Relaxed structures from a DFT study of an O vacancy in a stack of monoclinic HfO2(001) between TiN(111) electrodes

They can include metastable forms and reference structures, such as a clean host or a free molecule. Learned potentials proposed many of the starting structures, and made any amorphous part.

A periodic cell (Hf72N60O143Ti80, net moment 0.4 μB), relaxed in r2SCAN:
355
Lattice="15.3412 0 0 0 10.3626 0 -0.6477 1.15 25.4566" pbc="T T T"
Ti 14.101 2.775 0.003
Ti 6.42 5.373 0.002
Ti 4.849 7.966 0.017
Ti 9.402 0.089 0.138
Ti 0.278 0.22 0.083
Ti 6.441 0.168 0.081
Ti 1.736 2.722 0.113
Ti 4.87 2.704 0.062
Ti 7.95 2.781 0.095
Ti 9.41 5.335 0.115
Ti 0.236 5.405 0.102
Ti 1.736 7.939 0.121
Ti 7.893 7.949 0.07
N 1.846 1.002 1.142
N 11.025 1.018 1.134
N 14.07 1.052 1.139
N 3.334 3.599 1.137
N 6.392 3.632 1.139
N 12.543 3.649 1.126
N 1.828 6.184 1.118
N 4.846 6.193 1.126
N 11.018 6.201 1.108
N 14.031 6.239 1.14
N 0.226 8.808 1.15
N 12.524 8.826 1.109
N 4.847 1.007 1.155
N 7.929 1.033 1.227
N 0.254 3.621 1.16
N 9.487 3.597 1.172
N 7.923 6.207 1.177
N 9.468 8.747 1.184
N 3.319 8.775 1.161
N 6.4 8.774 1.175
Ti 3.328 1.845 2.337
Ti 12.551 1.879 2.292
Ti 1.819 4.488 2.337
Ti 4.856 4.463 2.303
Ti 11.025 4.481 2.316
Ti 14.047 4.481 2.314
Ti 3.325 7.03 2.313
Ti 12.531 7.053 2.275
Ti 4.861 9.648 2.337
Ti 1.809 9.659 2.341
Ti 11.014 9.661 2.343
Ti 14.048 9.661 2.307
Ti 0.269 1.883 2.388
Ti 6.416 1.894 2.376
Ti 9.45 1.908 2.375
Ti 7.912 4.48 2.369
Ti 6.406 7.041 2.363
Ti 0.245 7.079 2.37
Ti 9.464 7.081 2.35
Ti 7.933 9.642 2.394
N 12.528 0.174 3.567
N 1.793 2.732 3.599
N 4.854 2.74 3.584
N 7.936 2.756 3.617
N 11.012 2.76 3.586
N 14.056 2.758 3.57
N 0.256 5.332 3.584
N 3.323 5.33 3.581
N 6.389 5.332 3.589
N 9.475 5.336 3.603
N 12.529 5.357 3.563
N 1.791 7.912 3.596
N 4.859 7.913 3.581
N 7.935 7.918 3.613
N 11.006 7.934 3.586
N 14.048 7.942 3.566
N 0.253 10.508 3.587
N 3.321 10.506 3.59
N 6.392 10.513 3.598
N 9.482 10.518 3.609
Ti 4.852 0.993 4.821
Ti 7.927 1.032 4.83
Ti 14.066 1.034 4.813
Ti 0.261 3.627 4.81
Ti 3.308 3.587 4.81
Ti 6.398 3.603 4.824
Ti 12.527 3.609 4.827
Ti 1.776 6.178 4.844
Ti 4.841 6.171 4.81
Ti 7.931 6.216 4.834
Ti 10.999 6.226 4.85
Ti 14.071 6.218 4.807
Ti 0.265 8.806 4.808
Ti 3.312 8.765 4.822
Ti 6.396 8.782 4.832
Ti 12.531 8.789 4.823
Ti 1.778 0.994 4.852
Ti 11.004 1.046 4.852
Ti 9.457 3.616 4.867
Ti 9.458 8.794 4.872
N 0.258 1.849 6.025
N 3.327 1.852 6.029
N 6.392 1.855 6.013
N 9.481 1.886 6.022
N 12.494 1.93 6.045
N 1.8 4.432 6.032
N 4.842 4.488 5.999
N 11.004 4.489 6.038
N 14.074 4.472 6.004
N 0.259 7.032 6.026
N 3.328 7.035 6.025
N 6.387 7.032 6.015
N 9.484 7.066 6.026
N 12.497 7.11 6.041
N 1.804 9.614 6.034
N 4.842 9.665 5.998
N 11.005 9.67 6.035
N 14.076 9.652 6.005
N 7.91 4.46 6.051
N 7.914 9.643 6.051
Ti 1.782 2.706 7.148
Ti 14.079 2.711 7.096
Ti 4.891 2.77 7.066
Ti 6.404 5.291 7.134
Ti 9.442 5.369 7.132
Ti 12.609 5.364 7.077
Ti 1.783 7.889 7.147
Ti 14.078 7.892 7.096
Ti 4.898 7.951 7.072
Ti 6.402 10.469 7.124
Ti 12.61 10.544 7.079
Ti 9.448 10.552 7.133
Ti 7.917 2.685 7.196
Ti 0.253 5.251 7.155
Ti 3.346 5.304 7.18
Ti 7.92 7.863 7.197
Ti 0.255 10.431 7.162
Ti 3.35 10.48 7.175
Ti 10.994 2.831 7.268
Ti 11 8.014 7.269
O 13.954 1.06 8.436
O 3.339 3.442 8.386
O 13.955 6.248 8.434
O 3.359 8.624 8.397
O 6.224 3.476 8.487
O 7.898 6.083 8.546
O 6.273 8.708 8.453
O 7.913 0.881 8.55
O 0.434 3.53 8.559
O 0.437 8.72 8.559
O 11.186 2.87 9.291
O 11.197 8.039 9.294
Hf 4.234 6.946 9.647
Hf 4.361 1.848 9.679
Hf 9.511 1.859 9.686
Hf 9.509 7.036 9.683
Hf 2.167 4.53 9.805
Hf 2.187 9.733 9.815
Hf 15.003 2.07 9.867
Hf 7.254 4.492 9.945
Hf 12.231 4.461 9.877
Hf 15.015 7.256 9.861
Hf 12.232 9.637 9.879
Hf 7.303 9.675 9.936
O 5.58 5.617 10.333
O 5.61 10.805 10.304
O 10.629 5.534 10.415
O 10.649 10.735 10.421
O 0.567 5.582 10.459
O 0.585 10.773 10.462
O 13.77 3.399 10.84
O 13.781 8.581 10.836
O 3.549 3.34 10.98
O 8.638 3.306 10.962
O 3.544 8.507 10.978
O 8.749 8.502 10.951
O 3.201 0.743 11.168
O 8.29 0.749 11.241
O 13.504 0.829 11.201
O 3.163 5.907 11.19
O 8.282 5.938 11.235
O 13.489 6.006 11.203
O 0.994 3.207 11.391
O 0.996 8.392 11.39
O 6.315 8.712 11.598
O 11.449 3.626 11.845
O 11.479 8.824 11.857
Hf 4.734 4.774 12.135
Hf 14.917 4.777 12.133
Hf 4.735 9.95 12.127
Hf 14.92 9.954 12.134
Hf 9.829 4.807 12.224
Hf 9.84 9.985 12.226
Hf 2.432 2.206 12.54
Hf 2.43 7.391 12.55
Hf 7.553 2.242 12.553
Hf 12.677 2.218 12.562
Hf 7.573 7.404 12.577
Hf 12.679 7.396 12.566
O 5.945 1.031 12.914
O 5.959 6.177 12.947
O 0.889 0.892 12.997
O 11.044 1.064 12.965
O 0.88 6.08 13
O 11.036 6.244 12.962
O 4.024 3.311 13.513
O 14.265 3.274 13.493
O 4.025 8.495 13.524
O 14.266 8.456 13.498
O 9.134 3.301 13.565
O 9.142 8.485 13.581
O 13.822 0.624 13.812
O 3.584 0.673 13.778
O 8.684 0.668 13.824
O 13.817 5.806 13.816
O 3.58 5.862 13.795
O 8.688 5.854 13.83
O 1.613 3.03 14.274
O 6.727 3.03 14.304
O 1.609 8.213 14.281
O 6.747 8.184 14.351
O 11.958 2.879 14.488
O 11.962 8.053 14.494
Hf 0.011 1.748 14.763
Hf 5.122 1.778 14.755
Hf 10.249 1.765 14.802
Hf 0.006 6.933 14.768
Hf 10.254 6.948 14.814
Hf 5.128 6.955 14.77
Hf 2.893 4.378 15.174
Hf 8.012 4.371 15.2
Hf 13.139 4.353 15.218
Hf 13.139 9.535 15.219
Hf 2.895 9.557 15.178
Hf 8.018 9.551 15.21
O 11.44 5.461 15.533
O 11.441 10.64 15.526
O 1.274 5.584 15.584
O 6.374 5.568 15.575
O 6.37 10.747 15.554
O 1.272 10.755 15.581
O 14.709 3.248 16.146
O 4.454 3.26 16.129
O 4.456 8.44 16.14
O 9.581 3.262 16.174
O 9.59 8.437 16.193
O 14.711 8.431 16.16
O 4.01 5.901 16.427
O 9.113 5.908 16.434
O 14.239 5.914 16.436
O 4.005 11.085 16.404
O 9.115 11.089 16.416
O 14.243 11.09 16.43
O 2.105 3.622 16.988
O 7.192 3.586 16.979
O 2.109 8.8 17.002
O 7.212 8.785 17.014
O 12.408 3.709 17.128
O 12.408 8.89 17.129
Hf 0.465 4.816 17.408
Hf 5.567 4.795 17.398
Hf 10.687 4.802 17.413
Hf 0.462 9.988 17.412
Hf 5.561 9.974 17.389
Hf 10.681 9.973 17.404
Hf 3.328 2.21 17.805
Hf 8.453 2.209 17.814
Hf 13.596 2.209 17.836
Hf 3.329 7.387 17.824
Hf 8.462 7.39 17.841
Hf 13.588 7.395 17.855
O 11.867 1.119 18.103
O 11.86 6.319 18.116
O 1.678 1.048 18.173
O 6.822 0.984 18.215
O 1.687 6.218 18.198
O 6.826 6.169 18.229
O -0.192 3.334 18.775
O 4.891 3.318 18.759
O 10.011 3.308 18.777
O -0.191 8.514 18.808
O 4.895 8.5 18.766
O 10.016 8.502 18.808
O 9.553 5.841 19.039
O 4.446 11.041 19.026
O 9.533 11.012 19.005
O 4.453 5.862 19.065
O 14.681 5.859 19.06
O 14.677 11.027 19.06
O 2.543 2.948 19.636
O 7.624 2.981 19.598
O 2.542 8.118 19.661
O 7.644 8.143 19.652
O 12.876 2.82 19.757
O 12.858 8.025 19.784
Hf 11.15 1.722 19.991
Hf 6.017 1.758 20.016
Hf 6.034 6.928 20.044
Hf 11.138 6.926 20.03
Hf 0.888 1.783 20.056
Hf 0.879 6.967 20.077
Hf 3.728 4.381 20.43
Hf 8.906 4.351 20.437
Hf 14.024 4.375 20.447
Hf 3.736 9.567 20.414
Hf 8.884 9.582 20.444
Hf 14.028 9.559 20.484
O 12.317 5.457 20.675
O 12.319 10.612 20.708
O 2.105 5.56 20.817
O 2.113 10.733 20.782
O 7.29 5.582 20.951
O 7.251 10.761 20.958
O 10.55 3.291 21.32
O 0.21 3.23 21.419
O 5.295 3.225 21.371
O 5.32 8.417 21.371
O 10.463 8.459 21.406
O 0.196 8.399 21.485
O 4.878 11.054 21.64
O 9.949 11.066 21.551
O 4.916 5.834 21.716
O -0.267 5.861 21.713
O 9.951 5.878 21.655
O -0.263 11.046 21.694
O 8.099 3.459 22.162
O 2.936 3.661 22.237
O 8.005 8.706 22.289
O 2.994 8.879 22.268
O 13.27 3.841 22.372
O 13.278 9.069 22.504
Hf 6.436 4.588 22.617
Hf 1.275 4.754 22.721
Hf 11.528 4.776 22.682
Hf 1.319 9.947 22.742
Hf 6.33 9.852 22.65
Hf 11.455 9.933 22.7
Hf 14.045 2.041 22.862
Hf 4.032 2.142 22.944
Hf 9.68 2.299 22.945
Hf 4.105 7.324 22.93
Hf 14.076 7.259 22.917
Hf 9.412 7.453 22.942
O 12.109 1.478 23.105
O 12.164 6.624 23.168
O 2.258 1.261 23.33
O 2.476 6.278 23.321
O 5.66 3.124 24.07
O 5.717 8.311 24.089
O -0.124 3.071 24.195
O 7.342 5.625 24.157
O 4.511 10.808 24.249
O 7.245 10.786 24.234
O 10.118 10.936 24.237
O 8.715 2.964 24.542
Ti 11.926 1.307 25.254
Ti 2.648 6.419 25.336
Ti 11.917 6.501 25.274
Ti 2.676 1.2 25.357
Ti 10.381 3.9 25.423
Ti 10.338 9.109 25.412
Ti 13.428 9.134 25.411

A periodic cell (Hf72N60O143Ti80, net moment 0.8 μB), relaxed in HSE06:
355
Lattice="15.3412 0 0 0 10.3626 0 -0.6477 1.15 25.4566" pbc="T T T"
Ti 6.418 5.381 0.046
Ti 4.817 7.984 0.043
Ti 14.064 7.984 0.014
Ti 0.26 0.227 0.13
Ti 6.428 0.172 0.119
Ti 1.709 2.721 0.136
Ti 4.85 2.704 0.106
Ti 7.945 2.768 0.121
Ti 14.081 2.778 0.057
Ti 9.392 5.339 0.143
Ti 0.217 5.412 0.118
Ti 7.859 7.963 0.109
Ti 9.394 0.104 0.171
Ti 1.724 7.942 0.156
N 11.015 1.023 1.147
N 1.811 6.192 1.149
N 4.832 6.196 1.149
N 11.004 6.199 1.122
N 12.512 8.832 1.142
N 1.836 1.012 1.169
N 4.824 1.017 1.186
N 7.914 1.024 1.247
N 14.058 1.051 1.173
N 0.246 3.62 1.189
N 3.315 3.592 1.152
N 6.386 3.636 1.157
N 9.484 3.602 1.188
N 12.528 3.658 1.158
N 7.913 6.212 1.196
N 14.015 6.242 1.177
N 0.21 8.805 1.185
N 3.3 8.783 1.185
N 6.384 8.77 1.202
N 9.454 8.756 1.197
Ti 12.538 1.882 2.289
Ti 1.824 4.492 2.315
Ti 4.82 4.458 2.303
Ti 11.02 4.483 2.326
Ti 14.036 4.487 2.331
Ti 3.317 7.04 2.317
Ti 9.442 7.08 2.333
Ti 12.501 7.054 2.268
Ti 4.844 9.648 2.323
Ti 1.794 9.658 2.333
Ti 11.008 9.664 2.346
Ti 14.034 9.667 2.33
Ti 3.295 1.842 2.351
Ti 0.261 1.88 2.41
Ti 6.424 1.898 2.386
Ti 9.425 1.916 2.353
Ti 7.885 4.496 2.381
Ti 6.403 7.035 2.364
Ti 0.226 7.082 2.399
Ti 7.919 9.657 2.411
N 9.469 0.164 3.609
N 12.511 0.179 3.571
N 1.781 2.738 3.606
N 4.839 2.741 3.584
N 7.923 2.763 3.62
N 11.003 2.765 3.583
N 14.037 2.766 3.577
N 0.245 5.333 3.58
N 3.307 5.331 3.584
N 6.374 5.338 3.589
N 9.459 5.342 3.602
N 12.513 5.363 3.565
N 1.776 7.916 3.603
N 4.841 7.911 3.584
N 7.922 7.921 3.612
N 10.996 7.936 3.581
N 14.031 7.948 3.571
N 0.239 10.51 3.592
N 3.304 10.509 3.597
N 6.375 10.522 3.601
Ti 4.867 0.966 4.816
Ti 7.928 1.066 4.834
Ti 10.988 1.054 4.842
Ti 14.028 1.06 4.835
Ti 3.286 3.584 4.823
Ti 6.359 3.615 4.831
Ti 12.533 3.595 4.833
Ti 0.269 3.665 4.796
Ti 1.752 6.139 4.838
Ti 4.852 6.145 4.799
Ti 10.987 6.233 4.841
Ti 14.033 6.24 4.823
Ti 7.937 6.254 4.842
Ti 0.271 8.843 4.807
Ti 3.285 8.764 4.83
Ti 6.357 8.796 4.83
Ti 12.543 8.775 4.827
Ti 1.747 0.956 4.856
Ti 9.433 3.608 4.857
Ti 9.437 8.784 4.868
N 0.25 1.849 6.018
N 3.317 1.855 6.022
N 6.374 1.858 5.995
N 9.491 1.896 5.989
N 12.455 1.938 6.031
N 1.799 4.438 6.011
N 4.804 4.49 5.975
N 7.887 4.464 6.03
N 10.993 4.499 6.012
N 14.066 4.476 5.982
N 0.251 7.03 6.016
N 3.32 7.04 6.018
N 6.37 7.034 5.995
N 9.498 7.075 5.996
N 12.46 7.115 6.027
N 1.804 9.62 6.018
N 7.892 9.645 6.031
N 4.803 9.665 5.976
N 10.993 9.68 6.009
N 14.066 9.655 5.986
Ti 4.908 2.796 7.047
Ti 4.918 7.975 7.049
Ti 1.747 2.745 7.11
Ti 14.056 2.704 7.077
Ti 0.254 5.21 7.128
Ti 3.331 5.305 7.137
Ti 6.374 5.264 7.104
Ti 9.42 5.394 7.09
Ti 12.623 5.381 7.056
Ti 1.748 7.922 7.111
Ti 14.051 7.883 7.075
Ti 0.253 10.386 7.134
Ti 6.374 10.445 7.095
Ti 3.339 10.485 7.138
Ti 9.423 10.579 7.092
Ti 12.62 10.562 7.059
Ti 7.92 2.655 7.156
Ti 10.981 2.844 7.225
Ti 7.921 7.835 7.156
Ti 10.984 8.027 7.223
O 13.948 1.075 8.409
O 3.32 3.416 8.366
O 13.949 6.26 8.407
O 3.338 8.593 8.373
O 6.265 8.709 8.428
O 7.905 0.879 8.53
O 0.419 3.53 8.543
O 6.226 3.49 8.453
O 7.888 6.085 8.523
O 0.419 8.716 8.542
O 11.179 2.875 9.241
O 11.191 8.046 9.241
Hf 4.347 1.817 9.649
Hf 4.247 6.93 9.625
Hf 9.528 7.019 9.647
Hf 9.526 1.841 9.652
Hf 15.013 2.055 9.846
Hf 2.184 4.519 9.79
Hf 15.021 7.24 9.842
Hf 2.202 9.722 9.794
Hf 12.229 4.439 9.856
Hf 7.273 4.489 9.906
Hf 12.229 9.616 9.858
Hf 7.31 9.671 9.905
O 5.597 5.614 10.318
O 5.621 10.805 10.295
O 10.676 5.562 10.43
O 10.69 10.758 10.433
O 0.594 5.583 10.451
O 0.608 10.771 10.453
O 13.783 3.4 10.819
O 13.792 8.582 10.815
O 8.644 3.291 10.93
O 8.753 8.489 10.918
O 3.564 3.321 10.963
O 3.555 8.491 10.958
O 3.214 0.724 11.159
O 8.312 0.735 11.218
O 13.539 0.832 11.191
O 3.188 5.893 11.176
O 8.309 5.923 11.211
O 13.527 6.009 11.192
O 1.01 3.201 11.37
O 1.01 8.385 11.37
O 6.33 8.706 11.574
O 11.445 3.589 11.798
O 11.474 8.787 11.81
Hf 4.757 4.757 12.117
Hf 14.937 4.767 12.118
Hf 4.753 9.938 12.112
Hf 14.94 9.945 12.117
Hf 9.848 4.796 12.205
Hf 9.855 9.972 12.205
Hf 2.444 2.192 12.531
Hf 7.563 2.231 12.532
Hf 2.442 7.376 12.538
Hf 12.685 2.205 12.552
Hf 7.582 7.391 12.555
Hf 12.688 7.384 12.556
O 5.959 1.018 12.91
O 5.972 6.166 12.938
O 0.903 0.886 12.994
O 11.072 1.029 12.977
O 0.896 6.071 12.997
O 11.067 6.208 12.976
O 4.031 3.305 13.501
O 9.137 3.292 13.543
O 14.269 3.267 13.479
O 14.27 8.448 13.483
O 4.03 8.488 13.51
O 9.145 8.474 13.558
O 3.603 0.668 13.773
O 8.706 0.657 13.811
O 8.709 5.846 13.816
O 13.839 5.801 13.81
O 3.599 5.855 13.787
O 13.843 10.982 13.808
O 1.625 3.028 14.258
O 6.741 3.021 14.287
O 1.621 8.21 14.264
O 6.758 8.178 14.328
O 11.952 2.9 14.452
O 11.957 8.074 14.459
Hf 5.138 1.775 14.746
Hf 0.027 1.746 14.755
Hf 10.262 1.762 14.79
Hf 0.023 6.93 14.76
Hf 10.267 6.945 14.801
Hf 5.142 6.952 14.759
Hf 2.902 4.375 15.17
Hf 8.018 4.366 15.189
Hf 13.146 4.351 15.212
Hf 8.024 9.546 15.199
Hf 13.148 9.533 15.213
Hf 2.904 9.554 15.174
O 11.464 5.481 15.549
O 11.465 10.66 15.541
O 1.29 5.584 15.588
O 6.386 5.566 15.574
O 6.382 10.743 15.556
O 1.288 10.757 15.585
O 14.711 3.245 16.137
O 4.46 3.256 16.124
O 4.462 8.435 16.133
O 14.714 8.427 16.15
O 9.582 3.259 16.162
O 9.591 8.436 16.178
O 4.027 5.898 16.427
O 9.129 5.905 16.427
O 14.26 5.908 16.437
O 4.024 11.081 16.408
O 9.13 11.086 16.411
O 14.263 11.085 16.431
O 2.113 3.613 16.977
O 7.201 3.582 16.969
O 2.117 8.791 16.989
O 7.219 8.778 17.001
O 12.402 3.683 17.097
O 12.403 8.864 17.099
Hf 0.482 4.813 17.409
Hf 5.58 4.79 17.396
Hf 10.698 4.798 17.407
Hf 0.479 9.987 17.412
Hf 5.575 9.97 17.39
Hf 10.694 9.972 17.396
Hf 3.336 2.206 17.811
Hf 8.457 2.205 17.814
Hf 13.603 2.208 17.837
Hf 3.338 7.385 17.828
Hf 8.467 7.385 17.838
Hf 13.596 7.393 17.854
O 11.891 1.095 18.124
O 11.886 6.29 18.139
O 1.696 1.038 18.191
O 6.831 0.981 18.224
O 1.703 6.211 18.211
O 6.836 6.164 18.236
O -0.189 3.336 18.774
O 4.895 3.318 18.763
O 10.009 3.308 18.773
O -0.188 8.516 18.802
O 4.898 8.501 18.769
O 10.016 8.501 18.799
O 9.569 5.842 19.039
O 4.463 11.043 19.043
O 9.552 11.013 19.005
O 4.47 5.862 19.074
O 14.7 5.864 19.068
O 14.697 11.035 19.07
O 2.547 2.96 19.629
O 7.633 2.98 19.597
O 7.653 8.143 19.646
O 12.866 2.856 19.728
O 2.547 8.132 19.654
O 12.853 8.054 19.755
Hf 11.16 1.731 19.994
Hf 6.031 1.758 20.028
Hf 6.048 6.928 20.048
Hf 11.153 6.926 20.031
Hf 0.899 1.789 20.068
Hf 0.888 6.977 20.082
Hf 3.734 4.383 20.441
Hf 8.914 4.356 20.446
Hf 3.739 9.573 20.431
Hf 8.905 9.579 20.442
Hf 14.03 4.379 20.458
Hf 14.03 9.568 20.492
O 12.35 5.497 20.722
O 12.346 10.658 20.742
O 2.12 5.577 20.839
O 2.125 10.746 20.81
O 7.293 5.578 20.966
O 7.267 10.752 20.96
O 10.548 3.293 21.329
O 0.213 3.239 21.425
O 5.293 3.222 21.384
O 5.324 8.412 21.384
O 10.479 8.464 21.399
O 0.193 8.407 21.482
O 9.961 11.067 21.56
O 4.928 5.834 21.74
O -0.258 5.869 21.736
O 9.968 5.882 21.657
O 4.903 11.047 21.679
O -0.257 11.052 21.72
O 8.101 3.459 22.166
O 2.932 3.652 22.233
O 8.036 8.691 22.279
O 2.994 8.871 22.271
O 13.26 3.812 22.353
O 13.264 9.045 22.466
Hf 6.443 4.577 22.628
Hf 6.373 9.831 22.643
Hf 1.294 4.77 22.724
Hf 11.542 4.777 22.708
Hf 11.461 9.938 22.718
Hf 1.325 9.945 22.764
Hf 14.034 2.036 22.902
Hf 14.065 7.266 22.947
Hf 4.022 2.14 22.978
Hf 9.686 2.304 22.966
Hf 4.112 7.332 22.956
Hf 9.458 7.459 22.96
O 12.1 1.471 23.15
O 12.142 6.634 23.206
O 2.489 6.279 23.348
O 2.254 1.255 23.356
O 5.638 3.135 24.093
O 5.706 8.33 24.107
O -0.153 3.063 24.238
O 7.292 5.605 24.199
O 4.47 10.841 24.323
O 7.215 10.773 24.259
O 10.098 10.952 24.263
O 8.698 2.963 24.554
Ti 11.918 1.304 25.287
Ti 2.635 6.425 25.349
Ti 11.918 6.498 25.306
Ti 2.647 1.2 25.385
Ti 10.386 3.901 25.434
Ti 10.334 9.123 25.424
